Relaxed structures: BaLaZn4

In BaLaZn4, a fraction x of the Zn atoms was replaced by In. Every composition used one cell of 6 atoms with 4 of these sites, and the atoms and the lattice relaxed.

BaLaZn4 (P6/mmm), relaxed in AM05 (Quantum ESPRESSO):
{"group": "P6/mmm", "cell": {"a": 4.669, "c": 7.776}, "sites": [["Ba", "1a", 0, 0, 0], ["La", "1b", 0, 0, 0.5], ["Zn", "4h", "1/3", "2/3", 0.3045]]}

BaLaZn4 (P6/mmm), relaxed in HSE12 (our DFT code):
{"group": "P6/mmm", "cell": {"a": 4.781, "c": 7.995}, "sites": [["Ba", "1a", 0, 0, 0], ["La", "1b", 0, 0, 0.5], ["Zn", "4h", "1/3", "2/3", 0.305]]}

BaLaZn4 (P6/mmm), relaxed in BLYP (SIESTA):
{"group": "P6/mmm", "cell": {"a": 4.728, "c": 8.257}, "sites": [["Ba", "1a", 0, 0, 0], ["La", "1b", 0, 0, 0.5], ["Zn", "4h", "1/3", "2/3", 0.2903]]}

BaLaZn3In (P3m1), relaxed in r2SCAN+SOC (our DFT code):
{"group": "P3m1", "cell": {"a": 4.795, "c": 8.188}, "sites": [["Ba", "1a", 0, 0, 0.9863], ["In", "1b", "1/3", "2/3", 0.2951], ["La", "1a", 0, 0, 0.5137], ["Zn", "1b", "1/3", "2/3", 0.6964], ["Zn", "1c", "2/3", "1/3", 0.311], ["Zn", "1c", "2/3", "1/3", 0.6976]]}

BaLaZn3In (P3m1), relaxed in HSE06 (our DFT code):
{"group": "P3m1", "cell": {"a": 4.837, "c": 8.265}, "sites": [["Ba", "1a", 0, 0, 0.9876], ["In", "1b", "1/3", "2/3", 0.2985], ["La", "1a", 0, 0, 0.5116], ["Zn", "1b", "1/3", "2/3", 0.6954], ["Zn", "1c", "2/3", "1/3", 0.3075], ["Zn", "1c", "2/3", "1/3", 0.6994]]}

BaLaZn3In (P3m1), relaxed in HSE12 (our DFT code):
{"group": "P3m1", "cell": {"a": 4.842, "c": 8.25}, "sites": [["Ba", "1a", 0, 0, 0.9873], ["In", "1b", "1/3", "2/3", 0.2997], ["La", "1a", 0, 0, 0.5116], ["Zn", "1b", "1/3", "2/3", 0.6947], ["Zn", "1c", "2/3", "1/3", 0.3068], ["Zn", "1c", "2/3", "1/3", 0.6998]]}

BaLaZn2In2 (P-3m1), relaxed in PBEsol (our DFT code):
{"group": "P-3m1", "cell": {"a": 4.826, "c": 8.188}, "sites": [["Ba", "1a", 0, 0, 0], ["In", "2d", "1/3", "2/3", 0.2946], ["La", "1b", 0, 0, 0.5], ["Zn", "2d", "1/3", "2/3", 0.6882]]}

BaLaZn2In2 (P-3m1), relaxed in AM05 (Quantum ESPRESSO):
{"group": "P-3m1", "cell": {"a": 4.832, "c": 8.219}, "sites": [["Ba", "1a", 0, 0, 0], ["In", "2d", "1/3", "2/3", 0.2953], ["La", "1b", 0, 0, 0.5], ["Zn", "2d", "1/3", "2/3", 0.6874]]}

BaLaZn2In2 (P-3m1), relaxed in r2SCAN-L (VASP):
{"group": "P-3m1", "cell": {"a": 4.879, "c": 8.37}, "sites": [["Ba", "1a", 0, 0, 0], ["In", "2d", "1/3", "2/3", 0.2921], ["La", "1b", 0, 0, 0.5], ["Zn", "2d", "1/3", "2/3", 0.6908]]}

BaLaZn2In2 (P-3m1), relaxed in r2SCAN+SOC (our DFT code):
{"group": "P-3m1", "cell": {"a": 4.868, "c": 8.388}, "sites": [["Ba", "1a", 0, 0, 0], ["In", "2d", "1/3", "2/3", 0.2945], ["La", "1b", 0, 0, 0.5], ["Zn", "2d", "1/3", "2/3", 0.6879]]}

BaLaZn2In2 (P-3m1), relaxed in HSE06 (our DFT code):
{"group": "P-3m1", "cell": {"a": 4.9, "c": 8.359}, "sites": [["Ba", "1a", 0, 0, 0], ["In", "2d", "1/3", "2/3", 0.2962], ["La", "1b", 0, 0, 0.5], ["Zn", "2d", "1/3", "2/3", 0.6891]]}

BaLaZn2In2 (P-3m1), relaxed in HSE12 (our DFT code):
{"group": "P-3m1", "cell": {"a": 4.896, "c": 8.36}, "sites": [["Ba", "1a", 0, 0, 0], ["In", "2d", "1/3", "2/3", 0.2962], ["La", "1b", 0, 0, 0.5], ["Zn", "2d", "1/3", "2/3", 0.6891]]}

BaLaZn2In2 (P-3m1), relaxed in BLYP (SIESTA):
{"group": "P-3m1", "cell": {"a": 4.992, "c": 8.586}, "sites": [["Ba", "1a", 0, 0, 0], ["In", "2d", "1/3", "2/3", 0.2872], ["La", "1b", 0, 0, 0.5], ["Zn", "2d", "1/3", "2/3", 0.6897]]}

BaLaZnIn3 (P3m1), relaxed in PBEsol (our DFT code):
{"group": "P3m1", "cell": {"a": 4.892, "c": 8.29}, "sites": [["Ba", "1a", 0, 0, 0.9939], ["In", "1b", "1/3", "2/3", 0.3235], ["In", "1c", "2/3", "1/3", 0.2397], ["In", "1c", "2/3", "1/3", 0.7369], ["La", "1a", 0, 0, 0.5171], ["Zn", "1b", "1/3", "2/3", 0.689]]}

BaLaZnIn3 (P3m1), relaxed in r2SCAN+SOC (our DFT code):
{"group": "P3m1", "cell": {"a": 4.922, "c": 8.583}, "sites": [["Ba", "1a", 0, 0, 0.9944], ["In", "1b", "1/3", "2/3", 0.324], ["In", "1c", "2/3", "1/3", 0.2401], ["In", "1c", "2/3", "1/3", 0.7365], ["La", "1a", 0, 0, 0.5174], ["Zn", "1b", "1/3", "2/3", 0.6875]]}

BaLaZnIn3 (P3m1), relaxed in HSE06 (our DFT code):
{"group": "P3m1", "cell": {"a": 4.941, "c": 8.543}, "sites": [["Ba", "1a", 0, 0, 0.9951], ["In", "1b", "1/3", "2/3", 0.325], ["In", "1c", "2/3", "1/3", 0.2386], ["In", "1c", "2/3", "1/3", 0.7371], ["La", "1a", 0, 0, 0.5158], ["Zn", "1b", "1/3", "2/3", 0.6883]]}

BaLaZnIn3 (P3m1), relaxed in HSE12 (our DFT code):
{"group": "P3m1", "cell": {"a": 4.941, "c": 8.487}, "sites": [["Ba", "1a", 0, 0, 0.9954], ["In", "1b", "1/3", "2/3", 0.3242], ["In", "1c", "2/3", "1/3", 0.2345], ["In", "1c", "2/3", "1/3", 0.7417], ["La", "1a", 0, 0, 0.5156], ["Zn", "1b", "1/3", "2/3", 0.6887]]}

BaLaIn4 (P6/mmm), unstable to distortion according to a learned potential, relaxed in PBEsol (our DFT code):
{"group": "P6/mmm", "cell": {"a": 5.072, "c": 8.055}, "sites": [["Ba", "1a", 0, 0, 0], ["In", "4h", "1/3", "2/3", 0.2904], ["La", "1b", 0, 0, 0.5]]}

BaLaIn4 (P6/mmm), unstable to distortion according to a learned potential, relaxed in HSE06 (our DFT code) (doubtful: it relaxed to a cell whose proportions differ from the given one's by over 8%):
{"group": "P6/mmm", "cell": {"a": 4.921, "c": 9.245}, "sites": [["Ba", "1a", 0, 0, 0], ["In", "4h", "1/3", "2/3", 0.2838], ["La", "1b", 0, 0, 0.5]]}
